Relaxed surfaces of BIr28Zn28 (P3)

Miller indices refer to the conventional cell with roughly a = 7.4 Å, c = 16.7 Å. A slab's termination, or an adsorbate's site, needn't be the most stable one. Unless it was free, the lattice is the bulk crystal's, which may come from another functional.

A (0001) slab (BIr28Zn28), relaxed in RPBE with the first 29 atoms held:
57
Lattice="7.4701 0 0 -3.735 6.4693 0 0 0 30.1609" pbc="T T F"
B 0 0 5.951
Ir 0.568 1.676 6.891
Ir -2.568 5.139 6.891
Ir 2 6.123 6.891
Ir 3.266 0.642 6.977
Ir 5.282 2.508 6.977
Ir 2.658 3.32 6.977
Ir 0 4.313 7.011
Zn 1.582 0.312 8.977
Zn 6.409 1.215 8.977
Zn 3.214 4.943 8.977
Zn 3.735 2.156 9.057
Zn 1.096 3.122 9.08
Zn -1.579 3.959 9.08
Zn 0.483 5.857 9.08
Ir 3.194 0.62 11.166
Ir 0.531 1.537 11.154
Ir 5.336 2.456 11.166
Ir 2.675 3.393 11.166
Ir 0 4.313 11.185
Ir -2.67 5.241 11.154
Ir 2.138 6.161 11.154
Zn 1.6 0.309 13.271
Zn 6.402 1.231 13.271
Zn 3.735 2.156 13.286
Zn 1.073 3.076 13.278
Zn -1.608 4.002 13.278
Zn 3.203 4.929 13.271
Zn 0.534 5.861 13.278
Ir 3.201 0.617 15.389
Ir 0.534 1.54 15.384
Ir 5.335 2.463 15.389
Ir 2.669 3.389 15.389
Ir 0 4.313 15.386
Ir -2.668 5.237 15.384
Ir 2.134 6.161 15.384
Zn 1.598 0.307 17.506
Zn 6.405 1.23 17.506
Zn 3.735 2.156 17.509
Zn 1.066 3.079 17.505
Zn -1.602 4.006 17.505
Zn 3.202 4.932 17.506
Zn 0.536 5.854 17.505
Ir 3.202 0.616 19.609
Ir 0.534 1.54 19.611
Ir 5.336 2.465 19.609
Ir 2.667 3.389 19.609
Ir 0 4.313 19.609
Ir -2.668 5.237 19.611
Ir 2.134 6.161 19.611
Zn 1.601 0.308 21.756
Zn 6.403 1.233 21.756
Zn 3.735 2.156 21.756
Zn 1.068 3.08 21.755
Zn -1.602 4.004 21.755
Zn 3.201 4.928 21.756
Zn 0.534 5.854 21.755

A (0001) slab with Cl added as an adsorbate (BClIr28Zn28), relaxed in RPBE with the first 29 atoms held:
58
Lattice="7.4701 0 0 -3.735 6.4693 0 0 0 30.1609" pbc="T T F"
B 0 0 5.951
Ir 0.568 1.676 6.891
Ir -2.568 5.139 6.891
Ir 2 6.123 6.891
Ir 3.266 0.642 6.977
Ir 5.282 2.508 6.977
Ir 2.658 3.32 6.977
Ir 0 4.313 7.011
Zn 1.582 0.312 8.977
Zn 6.409 1.215 8.977
Zn 3.214 4.943 8.977
Zn 3.735 2.156 9.057
Zn 1.096 3.122 9.08
Zn -1.579 3.959 9.08
Zn 0.483 5.857 9.08
Ir 3.194 0.62 11.166
Ir 0.531 1.537 11.154
Ir 5.336 2.456 11.166
Ir 2.675 3.393 11.166
Ir 0 4.313 11.185
Ir -2.67 5.241 11.154
Ir 2.138 6.161 11.154
Zn 1.6 0.309 13.271
Zn 6.402 1.231 13.271
Zn 3.735 2.156 13.286
Zn 1.073 3.076 13.278
Zn -1.608 4.002 13.278
Zn 3.203 4.929 13.271
Zn 0.534 5.861 13.278
Ir 3.202 0.617 15.386
Ir 0.527 1.541 15.38
Ir 5.335 2.464 15.386
Ir 2.669 3.388 15.386
Ir 0 4.313 15.396
Ir -2.664 5.242 15.38
Ir 2.136 6.155 15.38
Zn 1.592 0.326 17.5
Zn 6.392 1.216 17.5
Zn 3.735 2.156 17.516
Zn 1.07 3.082 17.496
Zn -1.601 4.002 17.496
Zn 3.221 4.928 17.5
Zn 0.531 5.855 17.496
Ir 3.205 0.592 19.597
Ir 0.514 1.571 19.592
Ir 5.355 2.479 19.597
Ir 2.646 3.398 19.597
Ir -2.631 5.239 19.592
Ir 2.118 6.129 19.592
Ir 0 4.313 19.699
Zn 1.564 0.347 21.706
Zn 6.387 1.181 21.706
Zn 3.735 2.156 21.724
Zn 3.254 4.941 21.706
Zn 1.152 2.994 21.763
Zn -1.718 3.975 21.763
Zn 0.566 5.97 21.763
Cl 0 4.313 23.638

A (0001) slab with OH added as an adsorbate (BHIr28OZn28), relaxed in RPBE with the first 28 atoms held:
59
Lattice="7.4701 0 0 -3.735 6.4693 0 0 0 30.1609" pbc="T T F"
Zn 1.603 0.309 5.913
Zn 6.401 1.234 5.913
Zn 3.735 2.156 5.912
Zn 1.069 3.079 5.914
Zn -1.603 4.004 5.914
Zn 3.201 4.927 5.913
Zn 0.534 5.855 5.914
Ir 3.204 0.618 8.062
Ir 0.533 1.539 8.058
Ir 5.333 2.465 8.062
Ir 2.669 3.386 8.062
Ir 0 4.313 8.055
Ir -2.668 5.238 8.058
Ir 2.136 6.161 8.058
Zn 1.609 0.313 10.159
Zn 6.394 1.237 10.159
Zn 3.735 2.156 10.177
Zn 1.061 3.079 10.16
Zn -1.599 4.011 10.16
Zn 3.202 4.919 10.159
Zn 0.538 5.848 10.16
Ir 3.197 0.608 12.274
Ir 0.53 1.536 12.275
Ir 5.345 2.465 12.274
Ir 2.663 3.396 12.274
Ir 0 4.313 12.271
Ir -2.669 5.243 12.275
Ir 2.14 6.16 12.275
Zn 1.596 0.306 14.387
Zn 6.407 1.229 14.387
Zn 3.735 2.157 14.374
Zn 1.066 3.068 14.384
Zn -1.612 4.012 14.385
Zn 3.204 4.934 14.387
Zn 0.545 5.86 14.384
Ir 3.19 0.62 16.482
Ir 0.531 1.532 16.523
Ir 5.338 2.451 16.482
Ir 2.677 3.398 16.482
Ir 0.002 4.314 16.464
Ir -2.674 5.244 16.527
Ir 2.143 6.163 16.522
Zn 3.732 2.159 18.603
Zn 1.09 3.12 18.592
Zn -1.576 3.964 18.589
Zn 0.49 5.858 18.593
Zn 1.583 0.311 18.679
Zn 6.407 1.217 18.675
Zn 3.214 4.943 18.678
Ir 3.249 0.635 20.677
Ir 0.54 1.613 20.744
Ir 5.293 2.51 20.675
Ir 2.648 3.344 20.675
Ir -0.007 4.32 20.653
Ir 2.066 6.146 20.744
Ir -2.617 5.195 20.76
B -3.722 6.461 22.063
O -3.727 6.461 23.435
H 6.89 0.655 23.833

A (0001) slab (BIr28Zn28), relaxed in RPBE with the first 28 atoms held:
57
Lattice="7.4701 0 0 -3.735 6.4693 0 0 0 30.1609" pbc="T T F"
Zn 1.603 0.309 5.913
Zn 6.401 1.234 5.913
Zn 3.735 2.156 5.912
Zn 1.069 3.079 5.914
Zn -1.603 4.004 5.914
Zn 3.201 4.927 5.913
Zn 0.534 5.855 5.914
Ir 3.204 0.618 8.062
Ir 0.533 1.539 8.058
Ir 5.333 2.465 8.062
Ir 2.669 3.386 8.062
Ir 0 4.313 8.055
Ir -2.668 5.238 8.058
Ir 2.136 6.161 8.058
Zn 1.609 0.313 10.159
Zn 6.394 1.237 10.159
Zn 3.735 2.156 10.177
Zn 1.061 3.079 10.16
Zn -1.599 4.011 10.16
Zn 3.202 4.919 10.159
Zn 0.538 5.848 10.16
Ir 3.197 0.608 12.274
Ir 0.53 1.536 12.275
Ir 5.345 2.465 12.274
Ir 2.663 3.396 12.274
Ir 0 4.313 12.271
Ir -2.669 5.243 12.275
Ir 2.14 6.16 12.275
Zn 1.595 0.305 14.387
Zn 6.408 1.229 14.387
Zn 3.735 2.156 14.373
Zn 1.067 3.064 14.386
Zn -1.614 4.013 14.386
Zn 3.202 4.935 14.387
Zn 0.548 5.861 14.386
Ir 3.185 0.623 16.481
Ir 0.529 1.525 16.533
Ir 5.338 2.447 16.481
Ir 2.682 3.399 16.481
Ir 0 4.313 16.457
Ir -2.678 5.249 16.533
Ir 2.15 6.165 16.533
Zn 3.735 2.156 18.598
Zn 1.099 3.128 18.576
Zn -1.575 3.954 18.576
Zn 0.478 5.857 18.576
Zn 1.585 0.313 18.696
Zn 6.407 1.216 18.696
Zn 3.214 4.94 18.696
Ir 0.001 4.313 20.646
Ir 3.268 0.64 20.681
Ir 5.283 2.51 20.681
Ir 2.655 3.32 20.681
Ir 0.566 1.678 20.771
Ir -2.565 5.14 20.771
Ir 2 6.122 20.771
B 0.001 0 21.709
